Relaxed structures from a DFT study of an O vacancy near the interface of monoclinic HfO2(001) on amorphous SiO2

They can include metastable forms and reference structures, such as a clean host or a free molecule. Learned potentials proposed many of the starting structures, and made any amorphous part.

A periodic cell (Hf50O177Si39, charge +1, net moment 1 μB), relaxed in r2SCAN:
266
Lattice="11.4649 0 0 0.1224 11.5557 0 0 0 26.6217" pbc="T T T"
O 0.658 4.05 0.003
O 10.537 1.849 0.08
O 8.191 8.766 0.066
O 3.501 11.271 0.088
O 2.836 8.561 0.155
O 6.099 4.156 0.339
O 0.527 9.265 0.426
O 2.815 2.253 0.535
O 9.582 4.928 0.522
O 7.475 0.243 0.642
O 5.558 7.04 0.682
Hf 5.705 11.387 0.724
Hf 3.68 6.792 1.011
Hf 10.034 9.174 1.121
Hf 0.809 2.22 1.227
Hf 7.671 4.449 1.34
Hf 9.126 0.839 1.418
Hf 4.692 3.151 1.414
Hf 0.082 5.58 1.471
Hf 2.421 10.086 1.567
Hf 6.904 7.996 1.67
O 1.209 0.295 1.788
O 3.659 4.913 1.788
O 10.445 7.295 1.792
O 8.256 2.643 1.854
O 5.938 9.725 1.926
O 5.464 1.421 2.387
O 10.147 10.708 2.423
O 0.898 3.779 2.513
O 7.754 6.168 2.471
O 3.328 8.347 2.582
O 10.826 1.736 2.739
O 1.638 6.297 2.71
O 8.627 8.703 2.771
O 3.877 10.938 2.769
O 6.267 3.994 2.882
O 3.51 2.844 3.236
O 10.344 5.138 3.212
O 1.224 9.713 3.227
O 8.157 0.544 3.309
O 5.89 7.558 3.444
Hf 0.234 0.016 3.685
Hf 7.148 2.272 3.741
Hf 2.592 4.637 3.669
Hf 9.482 6.947 3.704
Hf 4.861 9.338 3.767
Hf 3.978 1.045 4.049
Hf 10.863 3.37 4.149
Hf 1.781 7.917 4.114
Hf 6.302 5.687 4.206
Hf 8.653 10.307 4.169
O 1.952 0.761 4.418
O 8.861 3.045 4.505
O 4.302 5.391 4.477
O 11.216 7.604 4.472
O 6.66 10.005 4.503
O 5.865 1.3 5.058
O 1.313 3.639 5.085
O 8.223 5.935 5.111
O 10.556 10.563 5.056
O 3.661 8.243 5.16
O 11.163 1.476 5.337
O 4.374 10.724 5.349
O 6.609 3.775 5.414
O 2.042 6.09 5.368
O 8.958 8.383 5.392
O 3.599 2.043 5.908
O 10.5 4.388 5.948
O 1.367 8.969 5.887
O 8.276 11.301 5.966
O 5.95 6.599 6.053
Hf 1.596 1.74 6.303
Hf 10.857 8.624 6.337
Hf 6.265 10.957 6.338
Hf 8.485 4.053 6.37
Hf 3.914 6.357 6.381
Hf 9.916 0.423 6.736
Hf 5.317 2.75 6.745
Hf 0.772 5.061 6.787
Hf 7.707 7.348 6.809
Hf 3.104 9.649 6.75
O 2.138 11.444 7.04
O 8.976 2.239 7.139
O 4.369 4.536 7.141
O 6.715 9.118 7.115
O 11.31 6.854 7.2
O 10.885 10.265 7.642
O 6.21 1.045 7.679
O 1.655 3.35 7.707
O 8.578 5.649 7.771
O 4.004 7.952 7.769
O 4.776 10.516 7.939
O 0.104 1.287 7.955
O 7.02 3.621 8.014
O 2.438 5.919 8.021
O 9.354 8.189 8.037
O 8.845 0.088 8.538
O 1.997 9.293 8.496
O 4.274 2.432 8.553
O 11.159 4.709 8.614
O 6.672 7.031 8.692
Hf 7.915 1.872 8.929
Hf 1.093 11.111 8.891
Hf 3.321 4.214 8.985
Hf 5.668 8.803 8.962
Hf 10.23 6.516 9.076
Hf 4.703 0.597 9.309
Hf 0.161 2.897 9.387
Hf 9.383 9.825 9.372
Hf 7.101 5.204 9.458
Hf 2.497 7.556 9.464
O 2.707 0.248 9.676
O 7.392 9.543 9.728
O 9.641 2.444 9.876
O 5.093 4.889 9.866
O 0.529 7.106 9.909
O 11.266 10.129 10.209
O 6.595 0.841 10.268
O 2.029 3.177 10.306
O 8.974 5.383 10.407
O 4.436 7.731 10.397
O 5.136 10.233 10.52
O 0.461 0.995 10.551
O 7.338 3.292 10.555
O 2.828 5.608 10.631
O 9.691 7.926 10.723
O 4.319 1.613 11.087
O 2.118 8.847 11.1
O 8.973 10.953 11.147
O 11.258 3.87 11.264
Hf 2.311 1.212 11.548
O 6.716 6.106 11.522
Hf 9.219 3.624 11.613
Hf 4.709 5.918 11.642
Hf 7.062 10.463 11.617
Hf 0.115 8.258 11.711
Hf 6.134 2.194 11.818
Hf 10.754 11.54 11.844
Hf 3.858 9.47 11.915
Hf 1.559 4.595 12.044
Hf 8.412 7.027 12.386
O 7.519 8.753 12.367
O 3.027 11.145 12.363
O 5.007 3.853 12.496
O 1.465 6.885 12.567
O 11.008 9.836 12.715
O 9.643 1.662 12.804
O 7.218 0.668 12.893
O 2.542 2.892 12.859
O 4.009 7.716 13.011
O 0.707 0.669 13.147
O 7.611 3.074 13.069
O 9.359 4.94 13.102
O 5.464 10.511 13.092
O 10.484 7.078 13.166
O 3.285 5.399 13.273
O 4.774 1.593 13.63
Si 3.999 3.102 13.561
Si 2.712 6.892 13.597
Si 8.256 1.706 13.666
O 0.481 4.789 13.663
Si 10.594 5.596 13.946
Si 5.037 0.04 14.261
O 1.603 9.832 14.268
O 8.066 6.93 14.358
Si 0.848 11.306 14.472
O 3.9 3.552 15.064
O 2.284 7.407 15.073
O 3.94 10.998 15.096
O 10.798 11.059 15.05
O 8.213 1.673 15.289
O 6.147 0.244 15.404
O 10.417 5.425 15.545
Si 1.589 8.803 15.538
O 8.943 9.152 15.482
O 1.55 0.426 15.713
Si 8.22 7.704 15.749
O 11.497 8.655 15.924
Si 10.33 9.798 15.973
Si 6.895 1.389 16.25
Si 2.91 11.113 16.321
O 6.004 2.745 16.43
O 6.764 7.904 16.397
Si 4.615 3.595 16.5
O 2.414 9.599 16.699
O 4.806 5.163 16.819
O 9.044 6.968 16.968
Si 10.26 5.911 17.076
O 3.533 2.97 17.512
O 10.18 10.328 17.476
O 3.436 0.314 17.579
O 0.164 6.615 17.582
O 7.202 0.798 17.722
O 4.579 7.726 17.661
Si 6.085 8.344 17.778
O 6.291 9.933 17.885
Si 4.214 6.167 17.951
O 2.632 6.004 18.119
O 10.003 4.741 18.212
Si 3.076 1.691 18.367
O 1.495 1.695 18.664
Si 7.018 11.102 18.736
Si 1.218 6.384 18.777
Si 10.043 10.58 19.05
O 6.684 7.715 19.167
O 4.971 5.712 19.308
O 10.735 0.362 19.426
O 8.453 10.689 19.387
O 3.954 1.748 19.707
Si 10.717 4.394 19.658
O 0.669 5.177 19.705
O 1.359 7.718 19.664
Si 0.369 1.472 19.81
O 10.995 2.836 19.924
O 10.744 9.369 19.878
O 5.944 11.418 19.903
Si 6.173 6.474 20.063
O 7.407 5.481 20.33
Si 0.718 8.931 20.486
O 1.8 10.149 20.461
Si 4.796 0.811 20.706
O 9.822 4.856 20.93
O 1.161 1.039 21.182
O 5.791 1.756 21.549
Si 8.356 5.012 21.546
O 5.552 6.885 21.518
O 3.651 0.017 21.577
Si 2.164 11.277 21.581
O 5.237 4.257 22.033
O 0.506 8.517 22.049
O 7.756 3.603 22.145
Si 6.246 3.037 22.391
Si 5.107 5.772 22.603
O 8.376 6.165 22.718
O 1.645 10.666 23.024
O 3.639 5.964 23.188
Si 0.747 9.345 23.41
O 6.084 2.521 23.932
O 6.084 5.869 23.894
Si 7.481 6.639 23.995
O 10.779 9.705 24.091
O 7.224 8.204 24.232
O 10.227 0.667 24.306
O 1.751 4.774 24.254
O 11.452 2.897 24.373
O 8.305 10.478 24.532
O 3.557 1.439 24.6
Si 3.257 5.223 24.579
O 1.433 8.427 24.552
O 10.687 5.329 24.757
Si 9.843 10.78 24.832
Si 4.828 2.451 24.922
O 4.139 3.909 24.955
Si 0.461 4.308 25.015
Si 11.186 1.566 25.202
Si 7.379 9.4 25.319
O 8.22 6.14 25.362
Si 9.313 4.963 25.523
O 1.178 0.975 25.714
O 3.361 6.197 25.815
O 6.03 10.085 25.831
Si 2.811 1.051 25.988
Si 1.38 8.175 26.141
O 5.233 1.813 26.385
O 9.991 10.816 26.455
O 0.891 6.723 26.617

A periodic cell (Hf50O177Si39), relaxed in r2SCAN:
266
Lattice="11.4649 0 0 0.1224 11.5557 0 0 0 26.6217" pbc="T T T"
O 0.683 4.039 0.009
O 10.648 1.797 0.064
O 8.184 8.781 0.061
O 3.557 11.22 0.125
O 2.806 8.516 0.171
O 5.985 4.213 0.365
O 0.529 9.289 0.425
O 2.786 2.197 0.476
O 7.502 0.248 0.636
O 9.671 5.085 0.612
O 5.527 7.076 0.66
Hf 5.731 11.382 0.728
Hf 3.668 6.774 1.039
Hf 10.03 9.177 1.112
Hf 0.848 2.246 1.248
Hf 7.705 4.413 1.205
Hf 9.157 0.851 1.389
Hf 4.694 3.147 1.417
Hf 11.506 5.589 1.429
Hf 6.91 7.967 1.646
Hf 2.422 10.071 1.57
O 1.235 0.299 1.812
O 8.276 2.643 1.843
O 3.639 4.891 1.812
O 10.505 7.361 1.859
O 5.953 9.718 1.927
O 5.467 1.401 2.394
O 7.756 6.137 2.428
O 10.157 10.715 2.407
O 0.89 3.8 2.524
O 3.339 8.36 2.586
O 10.836 1.743 2.745
O 1.674 6.32 2.703
O 8.616 8.71 2.765
O 3.873 10.924 2.796
O 6.258 3.961 2.867
O 3.466 2.814 3.229
O 1.221 9.705 3.233
O 8.17 0.545 3.292
O 10.378 5.164 3.261
O 5.894 7.539 3.427
Hf 0.242 0.016 3.677
Hf 7.153 2.275 3.716
Hf 2.588 4.641 3.659
Hf 9.491 6.954 3.692
Hf 4.875 9.329 3.756
Hf 3.981 1.037 4.043
Hf 10.864 3.382 4.144
Hf 1.781 7.912 4.104
Hf 8.656 10.313 4.146
Hf 6.319 5.657 4.157
O 1.955 0.742 4.441
O 8.864 3.046 4.503
O 4.311 5.379 4.472
O 11.221 7.601 4.498
O 6.669 10.002 4.505
O 5.87 1.299 5.056
O 1.311 3.632 5.095
O 8.22 5.926 5.098
O 10.555 10.557 5.05
O 3.663 8.235 5.156
O 11.165 1.469 5.342
O 6.611 3.771 5.409
O 2.046 6.083 5.37
O 8.958 8.378 5.39
O 4.385 10.713 5.359
O 3.603 2.042 5.911
O 1.373 8.971 5.897
O 10.502 4.377 5.966
O 5.957 6.595 6.032
O 8.281 11.305 5.958
Hf 1.598 1.737 6.297
Hf 10.86 8.621 6.329
Hf 6.272 10.957 6.329
Hf 8.488 4.052 6.355
Hf 3.93 6.353 6.359
Hf 9.919 0.42 6.722
Hf 5.321 2.746 6.731
Hf 3.109 9.644 6.74
Hf 0.778 5.058 6.779
Hf 7.703 7.342 6.784
O 8.977 2.235 7.138
O 4.374 4.534 7.141
O 6.72 9.117 7.114
O 2.148 11.444 7.052
O 11.315 6.851 7.205
O 10.889 10.269 7.642
O 6.215 1.047 7.678
O 1.661 3.351 7.714
O 8.58 5.652 7.764
O 4.01 7.951 7.764
O 4.785 10.517 7.944
O 0.108 1.288 7.958
O 7.025 3.622 8.009
O 2.444 5.919 8.02
O 9.357 8.19 8.036
O 8.843 0.084 8.534
O 2.005 9.292 8.499
O 4.28 2.431 8.554
O 11.164 4.708 8.62
O 6.669 7.027 8.684
Hf 7.919 1.871 8.917
Hf 1.098 11.109 8.884
Hf 3.325 4.213 8.974
Hf 5.673 8.801 8.95
Hf 10.235 6.515 9.064
Hf 4.707 0.596 9.301
Hf 0.167 2.896 9.38
Hf 7.107 5.203 9.44
Hf 2.501 7.554 9.449
Hf 9.386 9.825 9.36
O 2.712 0.245 9.684
O 7.396 9.536 9.73
O 9.645 2.441 9.876
O 5.098 4.89 9.862
O 0.532 7.111 9.905
O 11.266 10.124 10.207
O 6.598 0.838 10.265
O 2.033 3.173 10.311
O 8.974 5.379 10.399
O 4.435 7.728 10.394
O 7.34 3.291 10.549
O 5.141 10.229 10.519
O 0.466 0.992 10.552
O 2.829 5.604 10.625
O 9.692 7.921 10.727
O 4.325 1.609 11.091
O 2.118 8.85 11.098
O 8.974 10.954 11.144
O 11.261 3.869 11.264
Hf 2.317 1.212 11.546
O 6.72 6.114 11.522
Hf 9.221 3.627 11.601
Hf 4.714 5.921 11.627
Hf 7.065 10.462 11.61
Hf 0.117 8.26 11.702
Hf 6.139 2.194 11.808
Hf 10.756 11.539 11.836
Hf 3.855 9.473 11.906
Hf 1.565 4.591 12.035
Hf 8.414 7.03 12.383
O 7.528 8.759 12.375
O 3.03 11.147 12.372
O 5.013 3.853 12.486
O 1.465 6.885 12.557
O 11.011 9.839 12.714
O 9.646 1.66 12.802
O 7.218 0.669 12.89
O 2.548 2.894 12.866
O 4.007 7.726 13.012
O 0.705 0.668 13.149
O 7.615 3.075 13.065
O 9.362 4.943 13.096
O 5.466 10.513 13.089
O 10.486 7.083 13.171
O 3.29 5.404 13.26
O 4.777 1.597 13.639
Si 4.01 3.109 13.557
Si 2.713 6.894 13.585
Si 8.258 1.706 13.659
O 0.487 4.792 13.659
Si 10.599 5.598 13.938
Si 5.038 0.039 14.257
O 1.601 9.827 14.265
O 8.057 6.93 14.36
Si 0.845 11.299 14.467
O 3.938 3.589 15.054
O 2.278 7.399 15.064
O 3.943 10.996 15.096
O 10.796 11.054 15.052
O 8.214 1.67 15.283
O 6.148 0.237 15.402
O 10.416 5.42 15.537
Si 1.585 8.793 15.531
O 8.936 9.149 15.485
O 1.548 0.416 15.712
Si 8.214 7.7 15.752
O 11.493 8.649 15.919
Si 10.326 9.792 15.972
Si 6.901 1.379 16.246
Si 2.909 11.101 16.317
O 6.011 2.733 16.438
O 6.766 7.898 16.421
Si 4.627 3.591 16.503
O 2.413 9.586 16.693
O 4.827 5.147 16.869
O 9.046 6.963 16.965
Si 10.26 5.905 17.068
O 3.521 2.947 17.476
O 10.179 10.318 17.476
O 3.43 0.295 17.582
O 0.162 6.612 17.574
O 7.215 0.783 17.714
O 4.575 7.717 17.669
Si 6.08 8.334 17.802
O 6.285 9.925 17.905
Si 4.208 6.161 17.979
O 2.622 5.99 18.109
O 10.003 4.732 18.197
Si 3.072 1.682 18.355
O 1.49 1.692 18.646
Si 7.021 11.1 18.741
Si 1.212 6.38 18.773
Si 10.046 10.575 19.051
O 6.661 7.71 19.199
O 10.732 0.363 19.415
O 4.927 5.734 19.361
O 8.456 10.681 19.39
O 1.364 7.72 19.647
O 3.955 1.758 19.688
Si 10.704 4.393 19.653
O 0.655 5.182 19.703
Si 0.367 1.474 19.798
O 10.994 2.836 19.909
O 10.752 9.368 19.878
O 5.954 11.442 19.904
Si 6.15 6.473 20.112
O 7.379 5.463 20.328
O 1.807 10.154 20.441
Si 0.73 8.932 20.481
Si 4.799 0.835 20.703
O 9.798 4.849 20.91
O 1.164 1.043 21.162
O 5.779 1.79 21.544
O 3.652 0.028 21.559
Si 8.341 5.02 21.552
O 5.56 6.891 21.573
Si 2.167 11.282 21.566
O 0.528 8.513 22.04
O 5.231 4.283 22.073
O 7.747 3.61 22.159
Si 6.234 3.056 22.417
Si 5.135 5.787 22.685
O 8.367 6.199 22.68
O 1.643 10.672 22.999
O 3.661 5.993 23.256
Si 0.749 9.351 23.402
O 6.053 2.518 23.942
O 6.146 5.856 23.945
Si 7.55 6.649 24.026
O 10.77 9.702 24.057
O 7.208 8.215 24.216
O 10.246 0.662 24.293
O 1.642 4.907 24.253
O 0.309 2.727 24.391
O 8.302 10.482 24.511
O 3.582 1.348 24.604
Si 3.182 5.212 24.595
O 1.448 8.461 24.551
O 10.502 4.953 24.725
Si 9.839 10.78 24.81
Si 4.794 2.43 24.929
O 4.022 3.85 24.902
Si 0.432 4.221 25.01
Si 11.305 1.443 25.197
O 8.384 6.239 25.335
Si 7.379 9.402 25.303
Si 9.132 4.774 25.627
O 1.22 0.686 25.675
O 6.038 10.101 25.819
O 3.313 6.124 25.878
Si 2.814 0.95 25.977
Si 1.349 8.177 26.136
O 5.234 1.816 26.393
O 9.994 10.813 26.43
O 0.787 6.739 26.553

A periodic cell (Hf50O177Si39, charge -1, net moment 1 μB), relaxed in r2SCAN:
266
Lattice="11.4649 0 0 0.1224 11.5557 0 0 0 26.6217" pbc="T T T"
O 0.69 4.054 0.002
O 10.608 1.861 0.077
O 0.977 6.747 0.059
O 2.859 8.572 0.129
O 8.045 8.794 0.08
O 3.52 11.249 0.125
O 5.983 4.192 0.352
O 2.788 2.227 0.482
O 0.606 9.332 0.52
O 9.665 5.073 0.618
O 7.477 0.234 0.652
Hf 5.718 11.376 0.71
O 5.46 7.017 0.773
Hf 3.571 6.761 1.006
Hf 10.028 9.097 1.04
Hf 0.829 2.244 1.239
Hf 7.695 4.401 1.206
Hf 9.164 0.812 1.385
Hf 4.678 3.149 1.411
Hf 11.51 5.576 1.45
Hf 6.891 7.957 1.647
Hf 2.421 10.078 1.568
O 1.233 0.317 1.817
O 8.254 2.633 1.845
O 3.581 4.869 1.786
O 10.512 7.319 1.869
O 5.898 9.7 1.905
O 5.452 1.408 2.392
O 7.747 6.116 2.441
O 10.153 10.731 2.414
O 0.886 3.796 2.526
O 3.311 8.352 2.586
O 10.823 1.76 2.739
O 1.663 6.309 2.748
O 8.578 8.683 2.774
O 3.869 10.934 2.81
O 6.239 3.968 2.862
O 3.471 2.818 3.244
O 8.146 0.539 3.301
O 10.373 5.153 3.275
O 1.243 9.726 3.276
O 5.908 7.551 3.483
Hf 0.211 0.004 3.656
Hf 7.139 2.266 3.695
Hf 2.581 4.633 3.663
Hf 9.479 6.954 3.682
Hf 4.867 9.322 3.747
Hf 3.967 1.033 4.04
Hf 10.852 3.371 4.138
Hf 6.313 5.66 4.149
Hf 1.772 7.917 4.106
Hf 8.662 10.3 4.11
O 1.937 0.758 4.44
O 8.85 3.043 4.505
O 4.302 5.386 4.469
O 11.211 7.602 4.504
O 6.658 10.021 4.487
O 5.857 1.294 5.06
O 1.298 3.624 5.101
O 8.215 5.917 5.108
O 10.548 10.538 5.06
O 3.654 8.226 5.163
O 11.143 1.457 5.342
O 6.596 3.765 5.408
O 2.038 6.072 5.391
O 8.945 8.368 5.395
O 4.374 10.701 5.366
O 3.592 2.031 5.926
O 1.366 8.949 5.924
O 10.493 4.364 5.978
O 8.278 11.288 5.957
O 5.952 6.572 6.053
Hf 1.585 1.727 6.282
Hf 8.476 4.046 6.343
Hf 10.848 8.615 6.323
Hf 6.273 10.953 6.309
Hf 3.924 6.346 6.354
Hf 9.908 0.407 6.709
Hf 5.315 2.736 6.72
Hf 3.106 9.637 6.735
Hf 0.77 5.049 6.774
Hf 7.697 7.332 6.776
O 8.964 2.225 7.136
O 4.357 4.521 7.14
O 6.708 9.106 7.108
O 2.135 11.432 7.051
O 11.3 6.84 7.211
O 6.213 1.041 7.678
O 1.654 3.346 7.72
O 10.882 10.263 7.65
O 8.575 5.644 7.773
O 4.006 7.944 7.77
O 4.781 10.513 7.946
O 0.101 1.284 7.958
O 7.018 3.62 8.009
O 2.438 5.916 8.031
O 9.35 8.185 8.042
O 8.838 0.078 8.539
O 2.009 9.29 8.513
O 4.281 2.425 8.562
O 11.159 4.702 8.632
O 6.668 7.023 8.695
Hf 7.915 1.865 8.906
Hf 5.67 8.796 8.941
Hf 1.093 11.104 8.876
Hf 3.319 4.203 8.966
Hf 10.232 6.509 9.058
Hf 4.709 0.588 9.292
Hf 0.166 2.887 9.373
Hf 7.105 5.196 9.432
Hf 2.499 7.547 9.442
Hf 9.386 9.821 9.352
O 2.711 0.24 9.682
O 7.396 9.531 9.728
O 9.642 2.438 9.876
O 5.096 4.888 9.861
O 0.528 7.109 9.907
O 11.264 10.114 10.211
O 6.598 0.827 10.265
O 2.029 3.162 10.315
O 8.967 5.378 10.413
O 4.43 7.721 10.399
O 7.336 3.285 10.546
O 5.14 10.22 10.519
O 0.463 0.983 10.551
O 2.824 5.592 10.63
O 9.689 7.912 10.735
O 4.326 1.599 11.093
O 2.115 8.844 11.107
O 8.974 10.944 11.148
O 11.259 3.864 11.269
Hf 2.318 1.201 11.536
O 6.717 6.108 11.534
Hf 9.221 3.624 11.594
Hf 4.713 5.916 11.62
Hf 7.065 10.449 11.603
Hf 0.119 8.253 11.7
Hf 6.14 2.185 11.8
Hf 10.756 11.526 11.832
Hf 3.852 9.465 11.902
Hf 1.565 4.58 12.031
Hf 8.421 7.021 12.371
O 7.531 8.747 12.376
O 3.034 11.142 12.377
O 5.013 3.84 12.487
O 1.466 6.879 12.562
O 11.016 9.831 12.722
O 9.648 1.647 12.802
O 7.216 0.66 12.89
O 2.547 2.882 12.864
O 4.008 7.726 13.02
O 0.705 0.662 13.147
O 7.615 3.066 13.061
O 9.367 4.927 13.106
O 5.472 10.498 13.09
O 10.493 7.069 13.171
O 3.295 5.399 13.262
O 4.777 1.583 13.639
Si 4.009 3.092 13.55
Si 2.716 6.887 13.585
Si 8.259 1.697 13.651
O 0.496 4.782 13.666
Si 10.605 5.585 13.94
Si 5.042 0.027 14.251
O 1.607 9.82 14.269
O 8.087 6.929 14.363
Si 0.851 11.293 14.463
O 3.929 3.565 15.05
O 2.283 7.392 15.069
O 3.953 10.977 15.098
O 10.807 11.052 15.061
O 8.217 1.664 15.277
O 6.15 0.229 15.402
O 10.43 5.409 15.546
Si 1.592 8.787 15.533
O 8.944 9.156 15.511
O 1.559 0.412 15.706
Si 8.238 7.693 15.754
O 11.5 8.643 15.925
Si 10.341 9.794 15.984
Si 6.905 1.373 16.239
Si 2.916 11.095 16.313
O 6.014 2.728 16.434
O 6.785 7.872 16.419
Si 4.628 3.585 16.491
O 2.418 9.582 16.696
O 4.823 5.147 16.837
O 9.076 6.965 16.972
Si 10.286 5.902 17.075
O 3.531 2.949 17.481
O 10.216 10.326 17.489
O 3.441 0.294 17.575
O 0.197 6.602 17.572
O 7.227 0.78 17.708
O 4.599 7.712 17.675
Si 6.109 8.322 17.799
O 6.323 9.912 17.892
Si 4.236 6.152 17.972
O 2.653 5.988 18.135
O 10.028 4.742 18.22
Si 3.091 1.677 18.356
O 1.511 1.688 18.658
Si 7.044 11.093 18.733
Si 1.238 6.389 18.783
Si 10.073 10.585 19.063
O 6.697 7.7 19.191
O 4.99 5.7 19.325
O 10.749 0.377 19.433
O 8.479 10.687 19.387
O 1.386 7.74 19.639
O 3.986 1.751 19.68
Si 10.729 4.406 19.678
O 0.676 5.203 19.724
Si 0.394 1.479 19.818
O 11.031 2.848 19.925
O 10.779 9.382 19.893
O 5.966 11.42 19.889
Si 6.19 6.456 20.099
O 7.426 5.462 20.336
O 1.837 10.168 20.443
Si 0.761 8.944 20.493
Si 4.833 0.831 20.696
O 9.829 4.854 20.941
O 1.197 1.046 21.177
O 5.837 1.783 21.508
O 5.568 6.878 21.541
O 3.688 0.036 21.56
Si 8.367 5.023 21.582
Si 2.204 11.285 21.581
O 5.268 4.267 22.037
O 0.572 8.519 22.046
O 7.777 3.605 22.172
Si 6.263 3.043 22.411
Si 5.139 5.77 22.651
O 8.369 6.201 22.705
O 1.702 10.664 23.009
O 3.647 5.952 23.175
Si 0.759 9.371 23.412
O 6.047 2.488 23.921
O 6.129 5.853 23.922
Si 7.526 6.658 24.043
O 10.782 9.789 23.989
O 7.166 8.22 24.209
O 10.2 0.685 24.319
O 1.651 4.912 24.253
O 0.211 2.786 24.373
O 8.312 10.464 24.54
O 3.557 1.354 24.596
Si 3.2 5.212 24.554
O 1.401 8.469 24.582
O 4.032 3.844 24.847
O 10.53 5.075 24.762
Si 4.787 2.418 24.913
Si 9.845 10.775 24.857
Si 0.422 4.262 25.013
Si 11.24 1.501 25.205
Si 7.336 9.413 25.303
O 8.332 6.238 25.365
Si 9.143 4.795 25.625
O 1.185 0.789 25.693
O 3.414 6.149 25.798
O 5.989 10.154 25.755
Si 2.794 0.984 25.982
Si 1.36 8.227 26.178
O 5.219 1.813 26.378
O 10.011 10.896 26.469
